Relaxed structures: P-43m Cu3NbS4(100) on Cmce Bi2TeO6(010)

2 cells of Cu3NbS4(100) on 2 of Bi2TeO6(010), with [011] along [10-1]; the film is strained by −1.4% and −1.6% in the plane and +0.6% along its normal. The learned potential PET-MAD placed the film on the substrate, for up to three pairs of terminations. DFT then relaxed up to 6 Å on each side of the interface, with the rest of the substrate held and the rest of the film rigid, and the same atoms of each slab alone.

The interface (24 Bi, 24 Cu, 8 Nb, 72 O, 32 S and 12 Te atoms), relaxed in r2SCAN+rVV10:
172
Lattice="5.362 5.3732 0 -5.362 5.3732 0 0 0 60.48" pbc="T T F"
O -1.409 1.718 6.525
O -4.091 6.346 6.527
O 1.271 6.346 6.527
O -1.409 7.091 6.525
Bi 0.225 2.377 7.584
Bi -2.455 5.683 7.576
Bi 2.907 5.683 7.576
Bi 0.225 7.751 7.584
O -0.152 0.562 8.849
O -0.152 5.935 8.849
O -2.833 7.492 8.852
O 2.529 7.492 8.852
O -1.135 3.772 10.168
O -3.817 4.286 10.167
O 1.545 4.286 10.167
O -1.135 9.145 10.168
Te 2.643 2.679 10.659
Te -0.037 5.378 10.658
Te 5.325 5.378 10.658
Te 2.643 8.053 10.659
O 1.063 1.587 11.122
O -1.618 6.473 11.125
O 3.744 6.473 11.125
O 1.063 6.96 11.122
O -2.681 3.08 12.496
O 2.681 3.08 12.496
O 0 4.98 12.496
O 0 10.353 12.496
Bi 0 2.739 13.51
Bi -2.681 5.321 13.51
Bi 2.681 5.321 13.51
Bi 0 8.112 13.51
O -1.341 1.343 14.816
O 1.341 1.343 14.816
O -4.022 4.03 14.777
O -1.341 4.03 14.777
O 1.341 4.03 14.777
O 4.021 4.03 14.777
O -1.341 6.717 14.816
O 1.341 6.717 14.816
Bi 0 0.052 16.083
Bi 0 5.425 16.083
Bi -2.681 8.008 16.083
Bi 2.681 8.008 16.083
O 0 2.293 17.098
O -2.681 5.766 17.098
O 2.681 5.766 17.098
O 0 7.667 17.098
O -4.021 4.03 18.478
O -1.341 4.03 18.478
O 1.341 4.03 18.478
O 4.022 4.03 18.478
Te 0 2.687 18.919
Te -2.681 5.373 18.919
Te 2.681 5.373 18.919
Te 0 8.06 18.919
O -1.341 1.343 19.361
O 1.341 1.343 19.361
O -1.341 6.717 19.361
O 1.341 6.717 19.361
O 0 3.08 20.741
O -2.681 4.98 20.741
O 2.681 4.98 20.741
O 0 8.453 20.741
Bi -2.681 2.739 21.755
Bi 2.681 2.739 21.755
Bi 0 5.321 21.755
Bi 0 10.695 21.755
O -4.022 4.03 23.023
O -1.341 4.03 23.023
O 1.341 4.03 23.023
O 4.021 4.03 23.023
O -1.341 1.343 23.061
O 1.341 1.343 23.061
O -1.341 6.717 23.061
O 1.341 6.717 23.061
Bi 0 2.635 24.329
Bi -2.681 5.425 24.329
Bi 2.681 5.425 24.329
Bi 0 8.008 24.329
O 0 0.393 25.343
O 0 5.766 25.343
O -2.681 7.667 25.343
O 2.681 7.667 25.343
O -1.084 3.793 26.734
O -3.788 4.243 26.743
O 1.619 4.267 26.769
O -1.063 9.133 26.801
Te -2.645 2.675 27.198
Te -5.325 5.366 27.165
Te 0.006 5.368 27.165
Te -2.655 8.034 27.163
O 1.142 1.565 27.646
O -1.578 6.428 27.595
O 3.799 6.412 27.562
O 1.121 6.936 27.631
O -2.605 3.139 29
O 2.794 3.095 28.997
O 0.206 4.81 28.959
O 0.081 10.35 29.025
Bi 2.491 5.053 29.898
Bi 0.309 8.588 30.272
Bi -3.551 6.488 30.643
Bi -0.963 4.141 30.729
O -1.522 6.161 30.786
O 3.908 4.035 31.152
O 1.16 4.268 31.325
O -3.753 4.504 31.298
Cu 2.69 3.333 32.546
S 1.466 1.807 33.716
S -1.222 4.467 33.782
S 1.303 7.118 33.812
S 4.035 4.544 34.019
Nb -2.652 3.113 34.999
Cu 0.035 3.1 35.108
Cu -2.556 5.808 35.076
Nb 2.717 3.121 35.206
Cu 0.041 8.46 35.209
Cu 2.551 5.821 35.264
S -1.361 1.81 36.437
S -3.921 4.465 36.407
S -1.319 7.134 36.527
S 1.317 4.38 36.555
Cu -2.658 3.133 37.815
Cu 2.703 3.082 37.895
S 1.38 1.774 39.246
S -1.343 4.44 39.245
S 4.019 4.44 39.245
S 1.38 7.147 39.246
Nb -2.661 3.104 40.596
Cu 0.02 3.105 40.589
Nb 2.701 3.104 40.596
Cu -2.667 5.79 40.605
Cu 2.695 5.79 40.605
Cu 0.02 8.479 40.589
S -1.334 1.778 41.947
S -3.994 4.424 41.947
S 1.368 4.424 41.947
S -1.334 7.151 41.947
Cu -2.662 3.104 43.337
Cu 2.7 3.104 43.337
S 1.38 1.774 44.729
S -1.343 4.44 44.728
S 4.019 4.44 44.728
S 1.38 7.147 44.729
Nb -2.661 3.104 46.079
Cu 0.02 3.105 46.072
Nb 2.701 3.104 46.079
Cu -2.667 5.79 46.088
Cu 2.695 5.79 46.088
Cu 0.02 8.479 46.072
S -1.334 1.778 47.43
S -3.994 4.424 47.43
S 1.368 4.424 47.43
S -1.334 7.151 47.43
Cu -2.667 3.099 48.78
Cu 2.697 3.1 48.85
S -1.342 4.429 50.142
S 1.374 7.144 50.147
S 4.008 4.411 50.25
S 1.388 1.786 50.251
Nb -2.66 3.097 51.477
Cu 0.022 3.166 51.515
Cu -2.604 5.785 51.523
Cu 2.638 5.783 51.521
Cu 0.019 8.415 51.52
Nb 2.701 3.096 51.662
S -1.32 1.75 52.863
S -4.007 4.441 52.859
S 1.327 4.47 52.871
S -1.289 7.092 52.871
Cu -2.673 3.086 54.013

The strained slab of P-43m Cu3NbS4(100) alone (24 Cu, 8 Nb and 32 S atoms), relaxed in r2SCAN+rVV10:
64
Lattice="5.362 5.3732 0 -5.362 5.3732 0 0 0 34.56" pbc="T T F"
Cu 2.674 3.086 6.604
S -1.313 4.465 7.747
S 1.295 7.077 7.748
S 1.337 1.747 7.751
S 4.01 4.423 7.752
Nb -2.689 3.084 8.954
Cu -0.009 3.152 9.1
Cu -2.625 5.771 9.101
Cu 2.606 5.772 9.103
Cu -0.008 8.389 9.102
Nb 2.673 3.084 9.153
S -1.376 1.77 10.368
S -4.003 4.398 10.369
S 1.34 4.419 10.48
S -1.358 7.122 10.48
Cu -2.689 3.084 11.761
Cu 2.672 3.084 11.835
S 1.352 1.751 13.189
S -1.371 4.417 13.188
S 3.991 4.417 13.188
S 1.352 7.125 13.189
Nb -2.689 3.081 14.539
Cu -0.008 3.083 14.532
Nb 2.673 3.081 14.539
Cu -2.695 5.768 14.548
Cu 2.667 5.768 14.548
Cu -0.008 8.456 14.532
S -1.362 1.755 15.89
S -4.022 4.402 15.89
S 1.34 4.402 15.89
S -1.362 7.129 15.89
Cu -2.69 3.081 17.28
Cu 2.672 3.081 17.28
S 1.352 1.751 18.672
S -1.371 4.417 18.671
S 3.991 4.417 18.671
S 1.352 7.125 18.672
Nb -2.689 3.081 20.022
Cu -0.008 3.083 20.015
Nb 2.673 3.081 20.022
Cu -2.695 5.768 20.031
Cu 2.667 5.768 20.031
Cu -0.008 8.456 20.015
S -1.362 1.755 21.373
S -4.022 4.402 21.373
S 1.34 4.402 21.373
S -1.362 7.129 21.373
Cu -2.695 3.076 22.723
Cu 2.669 3.077 22.794
S -1.369 4.406 24.085
S 1.346 7.122 24.09
S 1.36 1.763 24.194
S 3.98 4.388 24.193
Nb -2.688 3.074 25.42
Cu -0.006 3.143 25.458
Cu -2.632 5.763 25.466
Cu 2.61 5.76 25.465
Cu -0.009 8.392 25.463
Nb 2.673 3.073 25.605
S -1.348 1.728 26.806
S -4.035 4.418 26.802
S 1.299 4.447 26.814
S -1.316 7.069 26.814
Cu -2.701 3.064 27.956
